Relaxed structures: Fd-3m ZnRh2O4(100) on Pm-3m BaSnO3(100)

1 cell of ZnRh2O4(100) on 2 of BaSnO3(100), with [01-1] along [011]; the film is strained by −3.0% and −3.0% in the plane and +3.5% along its normal. The learned potential PET-MAD placed the film on the substrate, for up to three pairs of terminations. DFT then relaxed up to 6 Å on each side of the interface, with the rest of the substrate held and the rest of the film rigid, and the same atoms of each slab alone.

The interface (10 Ba, 74 O, 22 Rh, 10 Sn and 11 Zn atoms), relaxed in r2SCAN+rVV10:
127
Lattice="4.1233 4.1233 0 -4.1233 4.1233 0 0 0 60.48" pbc="T T F"
O 2.059 2.06 7.717
O 2.059 6.183 7.717
Ba -4.122 4.122 7.841
Ba 0.001 4.122 7.841
O 0 2.06 9.777
O -2.061 4.122 9.778
O 2.062 4.122 9.778
Sn -2.063 6.183 9.756
O 0 6.183 9.777
Sn 2.061 6.183 9.756
O -2.063 2.062 11.827
O 2.061 2.062 11.827
Ba -0.003 4.12 11.856
Ba 4.121 4.12 11.856
Sn -2.062 2.062 13.89
O 0 2.062 13.89
Sn 2.062 2.062 13.89
O -2.062 4.123 13.89
O 2.062 4.123 13.89
O 0 6.185 13.89
Ba 0 0 15.952
O -2.062 2.062 15.952
O 2.062 2.062 15.952
Ba 0 4.123 15.952
Sn -2.062 2.062 18.013
O 0 2.062 18.013
Sn 2.062 2.062 18.013
O -2.062 4.123 18.013
O 2.062 4.123 18.013
O 0 6.185 18.013
Ba 0 0 20.075
O -2.062 2.062 20.075
O 2.062 2.062 20.075
Ba 0 4.123 20.075
O -2.069 4.122 22.13
O 2.074 4.126 22.115
Sn -2.052 6.186 22.135
O 0.004 6.177 22.087
Sn 2.057 6.185 22.126
O 0.001 2.07 22.193
Ba 0.007 4.129 24.202
O -1.949 6.205 24.189
O 1.953 6.172 24.189
Ba 0.004 8.239 24.213
O 0.011 2.034 26.141
O -2.008 4.146 26.092
Sn -1.976 2.063 26.203
Sn 1.99 2.063 26.236
O 2.013 4.117 26.155
O -0.02 6.274 26.479
O 1.919 6.314 28.24
Rh 0.024 6.242 28.441
O -1.834 6.003 28.541
Zn -1.138 2.766 29.598
O 2.108 3.853 30.5
Rh -2.079 6.016 30.485
O -0.05 6.013 30.466
Rh -0.038 7.978 30.525
O 0.042 1.808 30.671
O -2.123 3.991 30.701
Zn 1.063 4.918 31.674
O -2.145 6.001 32.554
O 0.003 8.161 32.584
Rh -0.037 1.913 32.728
Rh -2.104 3.982 32.732
O -0.092 3.931 32.897
O 2.064 6.085 32.894
Zn -1.083 7.071 33.818
O -0.086 1.966 34.782
O -2.069 3.941 34.781
Rh -0.046 3.984 34.928
Rh 2.015 6.045 34.929
O 1.976 4.028 35.078
O -0.009 6.003 35.076
Zn -3.139 5.014 36.029
O -0.003 4.025 36.982
O 1.969 6.006 36.981
Rh 2.015 3.985 37.129
Rh -0.048 6.047 37.129
O -2.066 6.086 37.278
O -0.091 8.069 37.278
Zn -1.078 2.954 38.228
O 2.054 3.941 39.182
O -0.086 6.09 39.182
Rh -2.109 6.045 39.329
Rh -0.047 8.107 39.329
O -0.009 1.879 39.477
O -2.147 4.028 39.478
Zn 0.985 5.014 40.43
O -2.154 6.006 41.382
O -0.003 8.149 41.383
Rh -0.048 1.923 41.53
Rh -2.108 3.985 41.53
O -0.091 3.946 41.679
O 2.058 6.086 41.678
Zn -1.078 7.077 42.629
O -0.086 1.966 43.583
O -2.069 3.941 43.582
Rh -0.046 3.984 43.73
Rh 2.015 6.045 43.73
O 1.976 4.028 43.879
O -0.009 6.003 43.878
Zn -3.139 5.014 44.83
O -0.003 4.025 45.783
O 1.969 6.006 45.782
Rh 2.015 3.985 45.93
Rh -0.048 6.047 45.93
O -2.066 6.086 46.079
O -0.091 8.069 46.08
Zn -1.089 2.96 47.035
O 2.05 3.944 47.97
O -0.098 6.093 47.971
Rh -2.115 6.044 48.136
Rh -0.048 8.107 48.125
O 0.008 1.871 48.255
O -2.152 4.035 48.269
Zn 0.858 4.914 49.205
O -0.053 8.123 50.15
O -2.226 5.968 50.217
Rh -0.146 1.906 50.337
Rh -2.141 3.934 50.377
O -0.151 3.883 50.43
O 2.007 6.026 50.432
Zn 2.779 3.097 51.322
O -2.186 3.576 52.266
Rh 2.307 5.903 52.419
O 2.504 4.114 52.816

The strained slab of Fd-3m ZnRh2O4(100) alone (44 O, 22 Rh and 11 Zn atoms), relaxed in r2SCAN+rVV10:
77
Lattice="4.1233 4.1233 0 -4.1233 4.1233 0 0 0 38.4" pbc="T T F"
O -2.251 2.413 6.848
Rh 0.069 6.34 7.197
O -1.743 5.971 7.37
Zn -1.195 2.615 8.325
O 2.175 3.847 9.249
Rh -2.007 5.991 9.247
O 0.04 6.01 9.169
Rh 0.033 7.983 9.316
O 0.093 1.803 9.429
O -2.044 3.96 9.482
Zn 1.134 4.885 10.439
O -2.1 6.001 11.354
O 0.055 8.164 11.352
Rh 0.011 1.917 11.497
Rh -2.052 3.982 11.507
O -0.043 3.936 11.666
O 2.106 6.081 11.659
Zn -1.039 7.069 12.597
O -0.037 1.97 13.553
O -2.02 3.944 13.553
Rh 0.003 3.987 13.7
Rh 2.064 6.049 13.701
O 2.025 4.032 13.85
O 0.04 6.006 13.848
Zn -3.09 5.017 14.801
O 0.046 4.029 15.754
O 2.018 6.01 15.753
Rh 2.064 3.988 15.901
Rh 0.001 6.05 15.901
O -2.017 6.09 16.049
O -0.042 8.072 16.05
Zn -1.029 2.957 17
O 2.103 3.944 17.954
O -0.037 6.093 17.954
Rh -2.06 6.049 18.101
Rh 0.003 8.111 18.101
O 0.04 1.883 18.249
O -2.098 4.032 18.25
Zn 1.034 5.017 19.201
O -2.105 6.01 20.154
O 0.046 8.152 20.155
Rh 0.001 1.927 20.302
Rh -2.059 3.988 20.302
O 2.107 6.09 20.45
O -0.042 3.949 20.451
Zn -1.029 7.08 21.401
O -0.037 1.97 22.355
O -2.02 3.944 22.354
Rh 0.003 3.987 22.501
Rh 2.064 6.049 22.502
O 0.04 6.006 22.649
O 2.025 4.032 22.651
Zn -3.09 5.017 23.602
O 0.046 4.029 24.555
O 2.018 6.01 24.554
Rh 2.064 3.988 24.702
Rh 0.001 6.05 24.702
O -2.017 6.09 24.851
O -0.042 8.072 24.851
Zn -1.04 2.964 25.807
O 2.1 3.948 26.742
O -0.049 6.097 26.743
Rh -2.066 6.047 26.908
Rh 0.001 8.11 26.896
O 0.057 1.874 27.027
O -2.103 4.038 27.041
Zn 0.907 4.917 27.976
O -0.004 8.127 28.921
O -2.177 5.971 28.989
Rh -0.097 1.91 29.109
Rh -2.092 3.938 29.149
O -0.102 3.887 29.202
O 2.056 6.029 29.204
Zn 2.828 3.101 30.094
O -2.137 3.579 31.038
Rh -1.768 1.783 31.191
O 2.554 4.118 31.588

The interface (10 Ba, 74 O, 22 Rh, 10 Sn and 11 Zn atoms), relaxed in r2SCAN+rVV10:
127
Lattice="4.1233 4.1233 0 -4.1233 4.1233 0 0 0 60.48" pbc="T T F"
O -0.001 2.059 7.754
Sn 2.06 2.06 7.772
O -2.059 4.122 7.754
O 2.064 4.122 7.754
O -0.001 6.182 7.754
Sn 2.06 6.184 7.772
Ba -0.002 4.12 9.745
Ba -0.002 8.243 9.745
O -2.062 6.184 9.799
O 2.062 6.184 9.799
O 0.001 2.061 11.855
O -2.059 4.122 11.855
O 2.064 4.122 11.855
Sn -2.061 6.183 11.86
O 0.001 6.184 11.855
Sn 2.062 6.183 11.86
Ba 0 0 13.915
O -2.062 2.062 13.915
O 2.062 2.062 13.915
Ba 0 4.123 13.915
Sn -2.062 2.062 15.977
O 0 2.062 15.977
Sn 2.062 2.062 15.977
O -2.062 4.123 15.977
O 2.062 4.123 15.977
O 0 6.185 15.977
Ba 0 0 18.038
O -2.062 2.062 18.038
O 2.062 2.062 18.038
Ba 0 4.123 18.038
Sn -2.062 2.062 20.1
O 0 2.062 20.1
Sn 2.062 2.062 20.1
O -2.062 4.123 20.1
O 2.062 4.123 20.1
O 0 6.185 20.1
O -2.023 6.178 22.137
Ba -0.001 4.124 22.155
O 2.023 6.191 22.18
Ba -0.002 8.242 22.15
O 0.018 2.063 24.118
Sn 2.048 2.054 24.186
O -2.084 4.144 24.246
O 2.065 4.094 24.215
Sn -2.057 2.058 24.254
O -0.03 6.151 24.282
O -1.938 2.066 26.243
Ba 4.07 4.088 26.224
O 1.896 2.146 26.321
Ba -0.002 4.085 26.26
O -0.171 6.097 28.055
Rh -2.065 6.018 28.26
O 0.282 1.353 28.538
Zn 0.868 6.359 29.522
O -2.043 5.634 30.301
Rh 0.056 1.49 30.414
O 0.1 3.467 30.35
Rh 2.087 3.479 30.443
O 2.158 5.543 30.594
O 0.006 7.708 30.642
Zn -0.953 4.519 31.556
O -0.016 1.483 32.501
O 2.126 3.638 32.499
Rh 2.087 5.64 32.649
Rh 0.018 7.707 32.658
O -2.09 3.538 32.812
O 0.058 5.679 32.803
Zn 1.042 2.551 33.747
O 2.04 5.693 34.702
O 0.057 7.668 34.702
Rh -2.044 3.588 34.849
Rh 0.017 5.649 34.85
O -0.021 3.632 34.998
O -2.006 5.606 34.997
Zn 3.111 4.617 35.95
O -2 3.629 36.903
O -0.028 5.61 36.902
Rh 0.018 3.588 37.05
Rh -2.046 5.65 37.05
O 0.06 1.567 37.198
O 2.035 3.549 37.199
Zn 1.048 6.68 38.149
O 0.057 3.545 39.103
O -2.083 5.693 39.103
Rh 2.08 3.588 39.25
Rh 0.018 1.526 39.25
O 2.117 5.606 39.398
O -0.021 7.755 39.399
Zn -1.012 4.617 40.35
O -0.028 1.486 41.303
O 2.123 3.629 41.304
Rh 2.078 5.65 41.45
Rh 0.018 7.712 41.45
O -2.088 3.549 41.6
O 0.06 5.69 41.599
Zn 1.048 2.557 42.55
O 2.04 5.693 43.504
O 0.057 7.668 43.503
Rh -2.044 3.588 43.65
Rh 0.017 5.649 43.651
O -0.021 3.632 43.8
O -2.006 5.606 43.798
Zn 3.111 4.617 44.751
O -2 3.629 45.704
O -0.028 5.61 45.703
Rh 0.018 3.588 45.851
Rh -2.046 5.65 45.851
O 0.06 1.567 46
O 2.035 3.549 46
Zn 1.037 6.687 46.956
O 0.053 3.548 47.891
O -2.095 5.697 47.892
Rh 2.078 3.587 48.045
Rh 0.011 1.524 48.057
O 2.134 5.598 48.176
O -0.026 7.762 48.19
Zn -1.14 4.517 49.125
O -0.1 1.448 50.138
O 2.073 3.604 50.07
Rh 1.98 5.633 50.258
Rh -0.015 7.661 50.298
O -2.148 3.487 50.351
O 0.01 5.63 50.353
Zn 0.781 2.701 51.243
O -0.06 7.303 52.187
Rh 0.31 5.506 52.34
O 0.507 3.718 52.737
